Relaxed structures: Pm-3m TmAu(110) on F-43m ScPdSb(110)

3 cells of TmAu(110) on 2 of ScPdSb(110), with [1-11] along [001]; the film is strained by +4.1% and +4.1% in the plane and −4.0% along its normal. The learned potential PET-MAD placed the film on the substrate, for up to three pairs of terminations. DFT then relaxed up to 6 Å on each side of the interface, with the rest of the substrate held and the rest of the film rigid, and the same atoms of each slab alone.

The interface (15 Au, 20 Pd, 20 Sb, 20 Sc and 15 Tm atoms), relaxed in r2SCAN+rVV10:
90
Lattice="0 6.3279 0 -8.949 0 0 0 0 46.08" pbc="T T F"
Sb -6.704 6.231 6.718
Sb -2.229 6.231 6.718
Pd -8.944 1.503 6.984
Pd -4.469 1.503 6.984
Sc -6.707 3.106 7.004
Sc -2.232 3.106 7.004
Sb -8.948 3.171 9.104
Sb -4.473 3.171 9.104
Pd -6.712 4.744 9.14
Pd -2.237 4.744 9.14
Sc -8.946 6.318 9.077
Sc -4.471 6.318 9.077
Sb -6.712 0 11.345
Sb -2.237 0 11.345
Pd -4.475 1.582 11.345
Pd 0 1.582 11.345
Sc -6.712 3.164 11.345
Sc -2.237 3.164 11.345
Sc -4.475 0 13.582
Sc 0 0 13.582
Sb -4.475 3.164 13.582
Sb 0 3.164 13.582
Pd -6.712 4.746 13.582
Pd -2.237 4.746 13.582
Sb -6.712 0 15.82
Sb -2.237 0 15.82
Pd -4.475 1.582 15.82
Pd 0 1.582 15.82
Sc -6.712 3.164 15.82
Sc -2.237 3.164 15.82
Sc -4.475 0 18.057
Sc 0 0 18.057
Sb -4.475 3.164 18.057
Sb 0 3.164 18.057
Pd -6.712 4.746 18.057
Pd -2.237 4.746 18.057
Sb -6.712 0 20.294
Sb -2.237 0 20.294
Pd -4.475 1.582 20.294
Pd 0 1.582 20.294
Sc -6.712 3.164 20.294
Sc -2.237 3.164 20.294
Sb -8.946 3.163 22.525
Sb -4.48 3.174 22.521
Pd -2.241 4.738 22.525
Pd -6.712 4.752 22.544
Sc -8.948 6.309 22.518
Sc -4.482 6.326 22.531
Pd -0.018 1.534 24.695
Pd -4.477 1.592 24.722
Sb -6.713 0.006 24.81
Sc -2.233 3.145 24.776
Sc -6.722 3.201 24.805
Sb -2.252 6.298 24.759
Sc -4.371 0.111 26.978
Sb -8.82 3.055 26.954
Sb -4.542 3.164 27.004
Pd -2.28 4.642 27.042
Sc -0.146 6.209 26.961
Pd -6.659 4.995 27.17
Tm -7.318 1.083 29.316
Tm -1.726 2.846 29.315
Au -1.763 6.132 29.416
Au -4.471 1.62 29.495
Au -7.599 4.066 29.622
Tm -4.687 4.875 29.624
Au -0.178 1.902 31.668
Tm -0.165 5.141 31.737
Au -2.992 3.985 31.78
Au -6.186 6.261 31.837
Tm -3.132 0.841 31.853
Tm -6.16 2.95 31.908
Tm -7.618 0.839 34.176
Au -4.635 1.894 34.176
Tm -1.652 2.948 34.176
Au -7.618 4.003 34.176
Tm -4.635 5.058 34.176
Au -1.652 6.112 34.176
Tm -3.15 0.835 36.64
Tm -6.132 2.945 36.64
Tm -0.167 5.054 36.64
Au -0.175 1.891 36.763
Au -3.158 4 36.763
Au -6.141 6.11 36.763
Au -4.647 1.893 38.928
Au -7.63 4.002 38.928
Au -1.665 6.111 38.928
Tm -7.625 0.842 39.149
Tm -1.658 2.952 39.149
Tm -4.641 5.061 39.149

The strained slab of Pm-3m TmAu(110) alone (15 Au and 15 Tm atoms), relaxed in r2SCAN+rVV10:
30
Lattice="0 6.3279 0 -8.949 0 0 0 0 23.04" pbc="T T F"
Tm -7.632 0.858 6.819
Tm -1.666 2.967 6.819
Tm -4.649 5.077 6.819
Au -4.652 1.911 6.953
Au -7.635 4.02 6.953
Au -1.669 6.129 6.953
Au -0.18 1.909 9.126
Au -3.163 4.018 9.126
Au -6.146 6.128 9.126
Tm -3.159 0.857 9.166
Tm -6.142 2.966 9.166
Tm -0.176 5.076 9.166
Tm -7.63 0.858 11.508
Au -4.647 1.913 11.508
Tm -1.664 2.967 11.508
Au -7.63 4.022 11.508
Tm -4.647 5.077 11.508
Au -1.664 6.131 11.508
Tm -3.161 0.855 13.972
Tm -6.144 2.964 13.972
Tm -0.178 5.073 13.972
Au -0.187 1.91 14.094
Au -3.17 4.02 14.094
Au -6.153 6.129 14.094
Au -4.659 1.912 16.26
Au -7.642 4.021 16.26
Au -1.676 6.13 16.26
Tm -7.636 0.862 16.48
Tm -1.67 2.971 16.48
Tm -4.653 5.08 16.48
